Relaxed structures from a DFT study of interstitial C near the interface of SiO2 on the polar faces of 4H-SiC

They can include metastable forms and reference structures, such as a clean host or a free molecule. Learned potentials proposed many of the starting structures, and made any amorphous part.

A periodic cell (C92H8O63Si120, charge -2), relaxed in r2SCAN:
283
Lattice="11.0972 0 0 -0.4268 11.089 0 -0.8096 0.6209 25.9901" pbc="T T T"
C 4.036 4.625 0.49
C 4.91 1.625 0.629
C 3.142 7.616 0.612
C 7.933 1.027 0.736
C 1.86 2.373 0.744
C 0.94 5.29 0.707
C 6.131 6.853 0.69
C 8.246 9.017 0.697
C 2.291 10.552 0.738
C 10.823 0.101 0.754
C 9.985 3.041 0.774
C 7.008 3.875 0.765
C 9.149 6.055 0.808
C 0.145 8.277 0.776
C 5.276 9.805 0.771
Si 3.601 2.888 1.23
Si 2.719 5.842 1.156
Si 5.716 5.117 1.292
Si 4.849 8.076 1.337
Si 1.858 8.806 1.323
Si 7.001 10.306 1.284
Si 1.435 0.653 1.373
Si 6.571 2.163 1.352
Si 0.578 3.569 1.377
Si 8.707 4.306 1.393
Si -0.257 6.574 1.426
Si 7.822 7.312 1.361
Si 9.953 9.488 1.378
Si 4.008 11.034 1.355
Si 9.604 1.353 1.496
C 3.596 2.889 3.146
C 2.708 5.828 3.083
C 1.442 0.659 3.244
C 6.568 2.134 3.232
C 0.588 3.597 3.246
C 5.707 5.095 3.176
C 7.84 7.311 3.236
C 4.84 8.058 3.205
C 1.859 8.793 3.191
C 9.965 9.511 3.25
C 7.001 10.293 3.195
C 4.007 11.03 3.22
C 9.573 1.374 3.325
C 8.706 4.344 3.259
C -0.258 6.561 3.272
Si 5.285 3.376 3.846
Si 2.314 4.116 3.81
Si 4.405 6.314 3.807
Si 1.466 7.063 3.835
Si 3.556 9.298 3.85
Si 6.139 0.41 3.872
Si 3.161 1.168 3.857
Si 0.185 1.884 3.917
Si 8.271 2.62 3.896
Si 10.418 4.834 3.89
Si 7.407 5.586 3.865
Si 9.549 7.795 3.896
Si 6.545 8.552 3.872
Si 0.588 10.017 3.873
Si 8.692 10.737 3.909
C 5.3 3.366 5.737
C 2.314 4.111 5.709
C 4.405 6.303 5.658
C 1.464 7.067 5.72
C 3.545 9.3 5.696
C 6.147 0.4 5.76
C 3.165 1.17 5.751
C 0.178 1.889 5.785
C 8.279 2.621 5.773
C 10.423 4.841 5.764
C 7.424 5.586 5.752
C 9.558 7.799 5.772
C 6.557 8.549 5.768
C 0.582 10.031 5.758
C 8.691 10.745 5.784
Si 1.467 0.662 6.399
Si 9.563 1.384 6.39
Si 6.566 2.12 6.388
Si 3.595 2.894 6.381
Si 0.625 3.62 6.376
Si 8.712 4.354 6.383
Si 5.702 5.117 6.376
Si 2.742 5.835 6.364
Si -0.228 6.576 6.368
Si 7.832 7.316 6.393
Si 1.877 8.8 6.377
Si 9.983 9.526 6.405
Si 6.977 10.255 6.428
Si 4.015 10.996 6.411
Si 4.836 8.048 6.456
C 5.8 4.948 8.25
C 2.71 5.839 8.249
C -0.198 6.572 8.243
C 4.993 7.328 8.159
C 4.573 8.75 8.185
C 1.477 0.675 8.29
C 9.596 1.399 8.264
C 6.61 2.084 8.273
C 3.6 2.954 8.28
C 0.641 3.618 8.256
C 8.759 4.34 8.262
C 7.939 7.304 8.267
C 1.837 8.805 8.256
C 9.984 9.537 8.291
C 7.059 10.309 8.32
C 3.994 11.201 8.3
Si 7.04 3.779 8.846
Si 9.214 6.101 8.838
Si 3.261 7.605 8.83
Si 7.916 0.914 8.928
Si 4.867 1.749 8.937
Si 1.921 2.411 8.91
Si 10.062 3.102 8.852
Si 4.049 4.673 8.889
Si 1.061 5.342 8.887
Si 6.333 6.616 8.942
Si 0.183 8.305 8.883
Si 8.289 9.036 8.928
Si 2.353 10.519 8.894
Si -0.654 11.262 8.903
Si 5.323 10.057 8.987
C 10.085 3.1 10.723
C 7.028 3.84 10.708
C 9.207 6.115 10.695
C 7.917 0.936 10.85
C 1.936 2.42 10.83
C 4.074 4.634 10.82
C 1.086 5.352 10.815
C 6.244 6.811 10.829
C 3.246 7.59 10.779
C 0.219 8.301 10.791
C 8.321 9.048 10.831
C 2.36 10.537 10.801
C -0.64 11.279 10.808
C 4.905 1.688 10.883
C 5.36 9.853 10.879
Si 8.768 4.356 11.119
Si 1.506 0.683 11.402
Si 0.639 3.635 11.45
Si 5.809 5.091 11.404
Si 2.808 5.875 11.422
Si -0.216 6.568 11.398
Si 7.933 7.296 11.42
Si 4.95 8.08 11.408
Si 1.943 8.805 11.385
Si 10.045 9.545 11.403
Si 9.623 1.434 11.46
Si 6.636 2.171 11.466
Si 3.628 2.931 11.492
Si 7.062 10.3 11.475
Si 4.047 11.029 11.49
C 8.773 4.345 12.848
C 1.509 0.69 13.274
C 5.849 5.082 13.297
C -0.245 6.543 13.315
C 7.947 7.277 13.325
C 1.916 8.806 13.282
C 10.053 9.567 13.286
C 6.651 2.182 13.413
C 0.6 3.637 13.419
C 2.818 5.876 13.352
C 4.96 8.067 13.402
C 7.064 10.293 13.369
C 4.045 11 13.421
C 9.619 1.462 13.451
C 3.611 2.938 13.473
Si 7.671 5.445 13.821
Si 8.39 2.885 13.901
Si 10.233 4.803 13.864
Si 4.585 6.313 13.916
Si 1.463 7.087 13.89
Si 9.641 7.823 13.873
Si 0.66 10.053 13.883
Si 6.198 0.434 13.978
Si 3.192 1.166 13.972
Si 0.258 1.886 13.996
Si 5.375 3.419 13.978
Si 2.281 4.214 14.034
Si 6.697 8.534 13.978
Si 3.592 9.225 14.018
Si 8.771 10.789 13.954
C 8.759 4.412 15.172
H 1.311 7.169 15.339
O 9.586 7.962 15.513
O 0.717 10.219 15.54
O 6.067 0.43 15.602
O 2.982 1.058 15.613
O 5.522 3.625 15.623
O 4.8 6.174 15.564
O 7.023 8.575 15.625
O 8.78 10.535 15.596
O 0.447 1.667 15.671
O 2.025 4.498 15.663
O 3.356 8.953 15.651
Si 8.523 9.02 16.145
Si 1.557 0.558 16.222
H 8.742 4.454 16.258
Si 5.197 4.925 16.525
H 10.398 1.727 17.081
Si 2.417 5.146 17.097
O 2.456 6.762 17.12
Si 3.096 8.257 17.1
Si 6.225 0.757 17.152
O 7.444 1.802 17.325
O 3.896 4.587 17.434
O 6.285 5.292 17.666
O 8.773 8.971 17.722
O 4.886 1.462 17.759
O 4.555 8.189 17.79
O 1.232 11.513 17.832
O 6.091 10.425 17.894
O 10.017 1.537 17.953
O 2.11 9.115 18.068
O 1.508 4.59 18.323
Si 8.608 2.157 18.385
O 8.726 3.777 18.536
Si 5.585 9.077 18.641
O 8.951 6.486 18.707
Si 8.396 7.995 18.943
Si 1.485 10.33 18.935
O 6.785 8.076 19.057
Si 4.556 2.223 19.153
O 2.994 2.611 19.29
Si 5.882 5.048 19.254
O 5.49 3.491 19.428
Si 8.699 5.083 19.493
Si 1.88 3.716 19.648
H 4.834 5.943 19.733
O 0.071 10.013 19.651
O 8.158 1.45 19.774
O 4.849 9.557 19.985
O 7.225 5.24 20.144
O 0.522 3.01 20.185
O 2.504 10.676 20.172
O 4.966 1.17 20.301
O 9.052 8.586 20.284
O 9.797 4.877 20.655
Si 4.056 10.769 20.676
Si -1.001 9.693 20.819
O 2.425 4.665 20.875
Si 8.663 1.165 21.277
Si -0.519 3.605 21.293
O 9.254 10.989 21.302
O 9.52 2.475 21.717
O 1.018 6.693 21.748
O -0.236 9.026 22.08
O 7.343 0.931 22.204
Si 1.641 5.254 22.178
O 4.516 10.667 22.225
O 0.41 4.21 22.495
Si 0.166 7.629 22.765
Si 5.613 11.531 23.072
O 9.928 6.794 23.194
O 2.521 5.525 23.501
O 5.204 1.586 23.81
O 1.119 7.898 24.045
O 8.803 4.445 24.081
O 4.069 3.696 24.199
O 2.61 1.565 24.342
O 9.731 2.022 24.306
O 5.061 5.986 24.298
O 3.91 8.173 24.255
O 6.643 8.253 24.265
O 2.348 10.101 24.309
O 8.684 10.368 24.324
O 6.145 10.66 24.305
O -0.027 11.244 24.316
Si 9.546 5.868 24.466
Si 3.661 5.173 24.612
Si 4.053 2.203 24.745
Si 5.296 7.508 24.822
Si 2.418 8.552 24.767
Si 7.291 9.667 24.844
Si 1.474 11.311 24.895
Si 9.607 11.619 24.889
Si 8.767 3.112 25.046
O 7.417 2.127 25.319
O -0.135 5.658 25.264
O 8.493 6.742 25.341
H 0.969 3.006 25.639
H 6.237 4.476 25.661
H -0.703 8.851 25.672
H 4.442 10.436 25.669

A periodic cell (C92H8O63Si120, charge -1, net moment 1 μB), relaxed in r2SCAN:
283
Lattice="11.0972 0 0 -0.4268 11.089 0 -0.8096 0.6209 25.9901" pbc="T T T"
C 4.046 4.652 0.49
C 4.917 1.656 0.624
C 3.151 7.642 0.607
C 7.942 1.06 0.719
C 1.869 2.4 0.746
C 0.952 5.317 0.71
C 6.141 6.88 0.685
C 8.257 9.043 0.689
C 2.297 10.578 0.733
C 10.831 0.127 0.75
C 9.995 3.069 0.773
C 7.017 3.908 0.767
C 9.163 6.082 0.804
C 0.157 8.303 0.777
C 5.283 9.834 0.758
Si 3.61 2.917 1.224
Si 2.732 5.869 1.153
Si 6.579 2.193 1.341
Si 5.723 5.147 1.289
Si 7.835 7.336 1.346
Si 4.858 8.104 1.32
Si 1.868 8.834 1.317
Si 7.013 10.342 1.252
Si 4.016 11.065 1.338
Si 1.442 0.678 1.367
Si 0.588 3.596 1.375
Si 8.718 4.335 1.389
Si -0.245 6.601 1.425
Si 9.962 9.514 1.369
Si 9.613 1.381 1.485
C 3.603 2.92 3.149
C 2.725 5.859 3.093
C 1.449 0.686 3.244
C 6.576 2.169 3.226
C 5.712 5.128 3.182
C 7.857 7.334 3.223
C 4.854 8.094 3.194
C 1.872 8.822 3.193
C 9.976 9.536 3.246
C 7.015 10.337 3.161
C 4.015 11.066 3.204
C 9.583 1.404 3.319
C 0.6 3.626 3.252
C 8.717 4.373 3.26
C -0.242 6.587 3.276
Si 6.149 0.443 3.846
Si 3.166 1.199 3.844
Si 5.293 3.406 3.844
Si 2.324 4.147 3.812
Si 4.42 6.355 3.803
Si 1.48 7.092 3.835
Si 6.575 8.597 3.818
Si 3.57 9.339 3.826
Si 0.192 1.912 3.913
Si 8.28 2.648 3.888
Si 10.428 4.861 3.889
Si 7.417 5.614 3.861
Si 9.561 7.819 3.89
Si 0.596 10.043 3.868
Si 8.702 10.765 3.89
C 6.148 0.426 5.741
C 3.162 1.201 5.745
C 5.305 3.396 5.743
C 2.328 4.146 5.727
C 4.419 6.34 5.678
C 1.482 7.094 5.732
C 6.591 8.599 5.691
C 3.564 9.343 5.676
C 0.182 1.914 5.787
C 8.283 2.64 5.769
C 10.433 4.862 5.768
C 7.43 5.607 5.755
C 9.568 7.814 5.77
C 0.591 10.05 5.76
C 8.701 10.768 5.773
Si 4.877 8.072 6.346
Si 1.464 0.684 6.393
Si 9.565 1.4 6.384
Si 6.57 2.139 6.375
Si 3.604 2.917 6.381
Si 0.633 3.642 6.378
Si 8.719 4.368 6.381
Si 5.719 5.144 6.388
Si 2.762 5.872 6.368
Si -0.218 6.593 6.369
Si 7.832 7.336 6.391
Si 1.896 8.827 6.37
Si 9.985 9.539 6.396
Si 6.986 10.276 6.385
Si 4.007 11.035 6.371
C 5.494 7.467 7.961
C 4.491 8.451 8.176
C 1.457 0.693 8.289
C 9.573 1.378 8.262
C 6.598 2.06 8.264
C 3.608 2.93 8.288
C 0.659 3.634 8.262
C 8.769 4.322 8.264
C 5.805 4.939 8.273
C 2.804 5.878 8.28
C -0.145 6.569 8.25
C 8.037 7.263 8.269
C 1.798 8.853 8.273
C 9.968 9.54 8.287
C 6.983 10.235 8.29
C 3.976 11.129 8.281
Si 9.275 6.066 8.845
Si 7.878 0.865 8.916
Si 4.868 1.698 8.936
Si 1.918 2.412 8.921
Si 10.062 3.086 8.856
Si 7.047 3.748 8.855
Si 4.075 4.631 8.929
Si 1.107 5.348 8.91
Si 3.068 7.644 8.919
Si 0.153 8.315 8.901
Si 8.278 9.006 8.918
Si 5.229 9.906 8.927
Si 2.304 10.551 8.909
Si -0.673 11.259 8.907
Si 6.462 6.545 8.997
C 10.075 3.074 10.725
C 7.019 3.809 10.715
C 9.204 6.088 10.702
C 7.893 0.897 10.838
C 1.924 2.401 10.838
C 4.064 4.606 10.847
C 1.079 5.331 10.831
C 6.225 6.775 10.844
C 3.191 7.559 10.828
C 0.196 8.285 10.803
C 8.302 9.021 10.822
C 5.32 9.789 10.835
C 2.332 10.52 10.809
C -0.658 11.259 10.809
C 4.892 1.65 10.879
Si 8.761 4.328 11.129
Si 1.482 0.667 11.417
Si 5.801 5.051 11.431
Si -0.228 6.547 11.418
Si 7.926 7.272 11.431
Si 4.923 8.042 11.426
Si 1.903 8.794 11.427
Si 10.02 9.529 11.412
Si 9.601 1.407 11.461
Si 6.623 2.136 11.469
Si 3.617 2.896 11.51
Si 0.625 3.611 11.464
Si 2.785 5.838 11.467
Si 7.029 10.26 11.456
Si 4.028 10.993 11.486
C 8.76 4.32 12.855
C 1.489 0.666 13.281
C 5.837 5.052 13.311
C -0.261 6.52 13.328
C 7.932 7.251 13.327
C 1.891 8.787 13.307
C 10.03 9.545 13.289
C 9.6 1.436 13.448
C 6.636 2.154 13.413
C 0.584 3.613 13.427
C 2.803 5.846 13.38
C 4.939 8.036 13.402
C 7.035 10.262 13.351
C 4.03 10.968 13.414
C 3.598 2.908 13.482
Si 7.659 5.418 13.832
Si 8.374 2.859 13.907
Si 10.217 4.777 13.877
Si 4.573 6.283 13.936
Si 1.444 7.063 13.915
Si 9.622 7.802 13.883
Si 0.633 10.034 13.902
Si 8.743 10.764 13.949
Si 6.181 0.406 13.981
Si 3.176 1.135 13.976
Si 0.239 1.862 14.005
Si 5.363 3.388 13.993
Si 6.679 8.508 13.979
Si 3.575 9.2 14.031
Si 2.265 4.183 14.058
C 8.743 4.386 15.18
H 1.287 7.146 15.362
O 9.563 7.945 15.517
O 6.054 0.405 15.602
O 2.971 1.02 15.612
O 5.513 3.6 15.631
O 4.8 6.151 15.574
O 7 8.552 15.62
O 0.686 10.203 15.553
O 8.744 10.515 15.587
O 0.439 1.651 15.673
O 2.007 4.469 15.68
O 3.346 8.926 15.657
Si 1.544 0.539 16.234
Si 8.497 9.003 16.151
H 8.725 4.427 16.266
Si 5.191 4.901 16.54
H 10.4 1.734 17.094
Si 2.406 5.124 17.113
O 2.45 6.74 17.121
Si 3.089 8.236 17.116
Si 6.219 0.738 17.156
O 7.444 1.779 17.315
O 3.887 4.563 17.438
O 6.281 5.272 17.673
O 8.752 8.962 17.724
O 4.883 1.449 17.758
O 4.55 8.169 17.797
O 1.232 11.503 17.839
O 6.08 10.405 17.895
O 10.012 1.525 17.957
O 2.102 9.102 18.07
O 1.5 4.572 18.338
Si 8.601 2.149 18.381
O 8.721 3.77 18.52
O 8.947 6.477 18.703
Si 5.578 9.059 18.652
Si 1.48 10.318 18.944
Si 8.389 7.983 18.951
O 6.778 8.059 19.067
Si 4.556 2.207 19.157
O 2.995 2.597 19.297
Si 5.885 5.029 19.267
O 5.494 3.472 19.431
Si 8.702 5.072 19.487
O 0.06 10.007 19.642
Si 1.882 3.699 19.664
H 4.835 5.923 19.744
O 8.148 1.451 19.772
O 4.84 9.537 19.994
O 7.231 5.223 20.148
O 0.528 2.988 20.204
O 2.498 10.66 20.18
O 4.966 1.149 20.299
O 9.049 8.577 20.287
O 9.807 4.866 20.64
Si 4.051 10.753 20.683
Si 10.089 9.693 20.815
O 2.427 4.656 20.884
Si 8.657 1.166 21.273
Si -0.518 3.598 21.298
O 9.245 10.988 21.295
O 9.514 2.474 21.72
O 1.029 6.701 21.744
O -0.228 9.04 22.074
O 7.338 0.933 22.201
Si 1.64 5.257 22.178
O 4.514 10.661 22.232
O 0.404 4.219 22.498
Si 0.181 7.644 22.755
Si 5.61 11.536 23.068
O 9.943 6.813 23.191
O 2.518 5.533 23.504
O 5.202 1.594 23.805
O 1.133 7.919 24.037
O 8.814 4.476 24.08
O 4.093 3.721 24.199
O 2.611 1.598 24.343
O 9.742 2.052 24.308
O 5.066 6.011 24.294
O 3.922 8.203 24.252
O 6.658 8.271 24.259
O 2.356 10.129 24.307
O 8.693 10.395 24.318
O 6.151 10.68 24.31
O -0.02 11.268 24.311
Si 9.564 5.894 24.462
Si 3.668 5.195 24.604
Si 4.061 2.227 24.736
Si 5.306 7.533 24.812
Si 2.426 8.578 24.756
Si 7.303 9.688 24.833
Si 1.48 11.339 24.886
Si 9.614 11.646 24.881
Si 8.777 3.144 25.039
O 7.42 2.171 25.309
O -0.119 5.681 25.269
O 8.516 6.773 25.34
H 0.977 3.035 25.64
H 6.244 4.515 25.663
H -0.689 8.873 25.673
H 4.441 10.462 25.656

A periodic cell (C92H8O63Si120, charge -1, net moment 1 μB), relaxed in r2SCAN:
283
Lattice="11.0972 0 0 -0.4268 11.089 0 -0.8096 0.6209 25.9901" pbc="T T T"
C 4.071 4.621 0.483
C 4.938 1.624 0.63
C 3.179 7.613 0.604
C 10.86 0.098 0.743
C 7.972 1.028 0.706
C 1.894 2.369 0.74
C 7.049 3.871 0.743
C 0.981 5.285 0.698
C 6.168 6.849 0.671
C 8.287 9.012 0.675
C 2.325 10.548 0.74
C 10.026 3.036 0.763
C 9.195 6.05 0.785
C 0.192 8.276 0.783
C 5.311 9.805 0.756
Si 2.759 5.838 1.143
Si 3.632 2.886 1.22
Si 7.044 10.312 1.239
Si 6.608 2.159 1.326
Si 5.755 5.11 1.261
Si 7.869 7.302 1.32
Si 4.887 8.073 1.308
Si 1.904 8.805 1.327
Si 4.041 11.03 1.346
Si 1.467 0.649 1.364
Si 0.616 3.566 1.368
Si 8.75 4.301 1.369
Si -0.214 6.569 1.412
Si 9.992 9.486 1.359
Si 9.642 1.351 1.477
C 3.626 2.886 3.144
C 2.752 5.827 3.085
C 7.046 10.307 3.15
C 1.475 0.658 3.242
C 6.606 2.133 3.21
C 0.628 3.596 3.245
C 8.748 4.339 3.24
C 5.749 5.084 3.151
C 7.899 7.296 3.192
C 4.892 8.055 3.188
C 1.914 8.795 3.214
C 10.008 9.511 3.238
C 4.041 11.024 3.223
C 9.611 1.375 3.311
C -0.206 6.557 3.264
Si 6.18 0.412 3.843
Si 3.189 1.168 3.847
Si 5.32 3.365 3.82
Si 2.348 4.117 3.809
Si 7.451 5.578 3.829
Si 4.457 6.301 3.763
Si 1.51 7.06 3.834
Si 6.628 8.56 3.777
Si 0.217 1.885 3.911
Si 8.306 2.618 3.877
Si 10.456 4.832 3.879
Si 9.601 7.791 3.866
Si 3.615 9.295 3.852
Si 0.625 10.018 3.87
Si 8.731 10.739 3.885
C 4.464 6.278 5.632
C 6.651 8.555 5.644
C 6.173 0.398 5.735
C 3.183 1.167 5.746
C 5.321 3.348 5.715
C 2.348 4.127 5.723
C 7.456 5.579 5.722
C 1.509 7.068 5.729
C 9.614 7.798 5.743
C 0.202 1.893 5.785
C 8.301 2.619 5.757
C 10.453 4.843 5.757
C 3.625 9.284 5.758
C 0.624 10.028 5.761
C 8.72 10.746 5.768
Si 4.947 8 6.198
Si 5.743 5.071 6.332
Si 7.901 7.313 6.335
Si 1.481 0.666 6.405
Si 9.58 1.385 6.385
Si 6.591 2.114 6.374
Si 3.615 2.892 6.381
Si 0.648 3.625 6.379
Si 8.739 4.348 6.369
Si 2.787 5.853 6.374
Si -0.195 6.572 6.368
Si 1.907 8.792 6.39
Si 10.008 9.527 6.395
Si 7.004 10.251 6.388
Si 4.04 11.024 6.391
C 5.232 7.714 7.925
C 8.75 4.339 8.245
C 5.768 4.989 8.21
C -0.175 6.578 8.246
C 7.981 7.297 8.206
C 1.462 0.686 8.296
C 9.571 1.387 8.256
C 6.588 2.088 8.259
C 3.599 2.934 8.281
C 0.649 3.635 8.257
C 2.785 5.891 8.282
C 1.806 8.841 8.266
C 9.964 9.547 8.28
C 6.967 10.254 8.289
C 3.985 11.126 8.274
Si 7.019 3.795 8.842
Si 9.225 6.091 8.832
Si 6.35 6.646 8.816
Si 7.874 0.894 8.926
Si 4.859 1.713 8.946
Si 1.906 2.414 8.932
Si 10.046 3.101 8.858
Si 4.047 4.644 8.928
Si 1.077 5.349 8.921
Si 0.139 8.322 8.91
Si 8.261 9.031 8.916
Si 2.311 10.543 8.931
Si -0.677 11.269 8.917
Si 2.967 7.623 9.05
C 4.59 8.361 9.028
Si 5.245 10.015 9.059
C 10.047 3.1 10.72
C 6.985 3.842 10.693
C 9.168 6.121 10.681
C 6.215 6.78 10.709
C 7.882 0.935 10.84
C 1.899 2.422 10.842
C 4.026 4.643 10.84
C 1.039 5.34 10.834
C 0.151 8.316 10.807
C 8.263 9.056 10.815
C 2.316 10.534 10.83
C -0.68 11.283 10.812
C 4.859 1.694 10.882
C 3.032 7.549 10.924
C 5.32 9.948 10.933
Si 4.863 8.096 10.968
Si 8.727 4.361 11.116
Si 1.46 0.688 11.433
Si 5.771 5.104 11.399
Si -0.265 6.57 11.414
Si 7.869 7.301 11.399
Si 9.98 9.556 11.419
Si 9.58 1.439 11.469
Si 6.598 2.171 11.465
Si 3.589 2.935 11.517
Si 0.592 3.63 11.473
Si 2.731 5.846 11.522
Si 1.841 8.821 11.49
Si 7.018 10.313 11.51
Si 3.997 11.052 11.55
C 8.729 4.352 12.84
C 1.459 0.698 13.296
C 5.804 5.1 13.282
C -0.297 6.55 13.317
C 7.884 7.286 13.299
C 9.997 9.579 13.291
C 6.606 2.191 13.4
C 0.554 3.643 13.432
C 2.767 5.866 13.413
C 1.847 8.825 13.354
C 7.021 10.303 13.385
C 9.572 1.47 13.453
C 3.567 2.942 13.483
C 4.907 8.081 13.467
C 3.991 11.014 13.455
Si 7.621 5.457 13.808
Si 8.341 2.895 13.898
Si 10.182 4.811 13.869
Si 4.553 6.354 13.936
Si 1.406 7.089 13.933
Si 9.577 7.83 13.863
Si 0.596 10.066 13.929
Si 6.154 0.443 13.991
Si 3.145 1.173 14.001
Si 0.208 1.896 14.017
Si 5.335 3.434 13.974
Si 6.613 8.534 13.985
Si 8.717 10.796 13.97
Si 2.236 4.211 14.077
Si 3.566 9.213 14.052
C 8.704 4.424 15.164
H 1.224 7.144 15.38
O 9.541 7.962 15.499
O 6.046 0.457 15.611
O 2.928 1.078 15.636
O 5.502 3.616 15.614
O 4.77 6.146 15.579
O 6.998 8.579 15.627
O 0.636 10.248 15.578
O 8.747 10.544 15.607
O 0.402 1.69 15.687
O 1.975 4.47 15.702
O 3.275 8.987 15.69
Si 8.488 9.024 16.149
Si 1.507 0.578 16.254
H 8.683 4.466 16.25
Si 5.173 4.906 16.536
H 10.377 1.753 17.087
Si 2.396 5.138 17.122
O 2.439 6.753 17.13
Si 3.062 8.259 17.125
Si 6.21 0.766 17.165
O 7.431 1.81 17.336
O 3.873 4.562 17.445
O 6.268 5.266 17.672
O 8.763 8.975 17.723
O 4.874 1.469 17.775
O 4.53 8.194 17.797
O 1.642 0.434 17.858
O 6.075 10.429 17.895
O 10.005 1.547 17.959
O 2.075 9.103 18.106
Si 8.597 2.168 18.392
O 1.493 4.592 18.355
O 8.72 3.788 18.54
Si 5.568 9.078 18.64
O 8.943 6.497 18.717
Si 8.382 8.005 18.948
Si 1.468 10.335 18.957
O 6.77 8.079 19.053
Si 4.545 2.223 19.172
O 2.979 2.597 19.307
Si 5.87 5.045 19.265
O 5.472 3.493 19.459
Si 8.69 5.093 19.498
Si 1.873 3.705 19.667
H 4.824 5.949 19.734
O 0.049 10.031 19.662
O 8.154 1.46 19.783
O 4.84 9.557 19.991
O 0.514 3.007 20.212
O 7.215 5.244 20.151
O 2.49 10.676 20.194
O 4.958 1.167 20.318
O 9.029 8.602 20.294
O 9.789 4.888 20.661
Si 4.046 10.766 20.683
Si 10.079 9.704 20.825
O 2.434 4.648 20.894
Si 8.662 1.178 21.282
Si -0.53 3.619 21.303
O 9.249 11.002 21.326
O 9.507 2.492 21.735
O 1.056 6.708 21.744
O -0.236 9.035 22.079
O 7.344 0.937 22.212
Si 1.648 5.257 22.178
O 4.514 10.661 22.234
O 0.401 4.235 22.505
Si 0.194 7.643 22.747
Si 5.621 11.518 23.066
O 9.968 6.793 23.183
O 2.53 5.523 23.508
O 5.226 1.566 23.835
O 1.141 7.916 24.038
O 8.844 4.445 24.074
O 4.096 3.691 24.197
O 3.941 8.168 24.245
O 9.788 2.022 24.301
O 5.087 5.977 24.288
O 6.684 8.236 24.251
O 2.398 10.107 24.316
O 8.716 10.368 24.309
O 6.168 10.643 24.296
O 0.009 11.218 24.316
O 2.623 1.572 24.35
Si 9.6 5.863 24.447
Si 3.683 5.169 24.594
Si 4.072 2.2 24.741
Si 2.449 8.552 24.75
Si 5.329 7.502 24.796
Si 7.326 9.659 24.816
Si 1.507 11.306 24.89
Si 9.643 11.613 24.871
Si 8.816 3.11 25.027
O 7.464 2.129 25.299
O -0.086 5.646 25.259
O 8.556 6.747 25.326
H 1.001 3.002 25.635
H 6.279 4.471 25.639
H -0.636 8.853 25.678
H 4.461 10.441 25.655
